Relaxed surfaces of InHF2 (Pnma)

Miller indices refer to the conventional cell with roughly a = 5.9 Å, b = 7.1 Å, c = 5.6 Å. A slab's termination, or an adsorbate's site, needn't be the most stable one. Unless it was free, the lattice is the bulk crystal's, which may come from another functional.

A (100) slab (16 F, 8 H and 8 In atoms), relaxed in r2SCAN+rVV10 with the first 12 atoms held:
32
Lattice="5.5216 0 0 0 7.1733 0 0 0 25.9502" pbc="T T F"
F 4.533 3.922 11.152
F 4.533 6.838 11.152
F 1.772 0.335 11.896
F 1.772 3.251 11.896
H 5.065 1.793 12.862
In 0 0 12.975
In 0 3.587 12.975
H 0.457 5.38 13.088
F 3.75 3.922 14.054
F 3.75 6.838 14.054
F 0.989 0.335 14.799
F 0.989 3.251 14.799
H 0.254 5.381 6.175
In 5.431 5.381 7.835
F 3.898 4.033 8.37
F 3.896 6.727 8.369
F 1.031 3.923 8.876
F 1.03 6.839 8.877
H 2.88 1.793 9.779
In 2.74 3.63 10.069
In 2.74 7.129 10.069
H 2.442 5.38 10.504
H 3.08 1.793 15.446
In 2.782 0.043 15.882
In 2.781 3.542 15.881
H 2.642 5.379 16.171
F 4.491 0.336 17.074
F 4.492 3.252 17.073
F 1.624 0.446 17.58
F 1.626 3.14 17.582
In 0.091 1.794 18.115
H 5.268 1.794 19.775

A (100) slab (24 F, 12 H and 12 In atoms), relaxed in r2SCAN+rVV10 with the first 20 atoms held:
48
Lattice="5.5216 0 0 0 7.1733 0 0 0 31.7553" pbc="T T F"
H 5.065 1.793 12.862
In 0 0 12.975
In 0 3.587 12.975
H 0.457 5.38 13.088
F 3.75 3.922 14.054
F 3.75 6.838 14.054
F 0.989 0.335 14.799
F 0.989 3.251 14.799
H 3.217 1.793 15.764
In 2.761 0 15.878
In 2.761 3.587 15.878
H 2.304 5.38 15.991
F 4.533 3.922 16.957
F 4.533 6.838 16.957
F 1.772 0.335 17.701
F 1.772 3.251 17.701
H 5.065 1.793 18.667
In 0 0 18.78
In 0 3.587 18.78
H 0.457 5.38 18.894
H 0.239 5.382 6.159
In 5.415 5.383 7.819
F 3.885 4.037 8.36
F 3.886 6.73 8.36
F 1.022 3.954 8.886
F 1.023 6.812 8.885
H 2.814 1.795 9.708
In 2.732 3.619 10.061
In 2.732 7.143 10.062
H 2.534 5.381 10.548
F 4.555 3.762 11.121
F 4.556 6.999 11.12
F 1.757 0.375 11.883
F 1.757 3.214 11.882
F 3.764 3.962 19.873
F 3.764 6.801 19.873
F 0.967 0.175 20.635
F 0.966 3.412 20.635
H 2.988 1.794 21.207
In 2.79 0.032 21.694
In 2.79 3.557 21.693
H 2.708 5.381 22.047
F 4.499 0.367 22.87
F 4.498 3.225 22.87
F 1.637 0.451 23.395
F 1.636 3.144 23.395
In 0.106 1.796 23.937
H 5.283 1.795 25.596
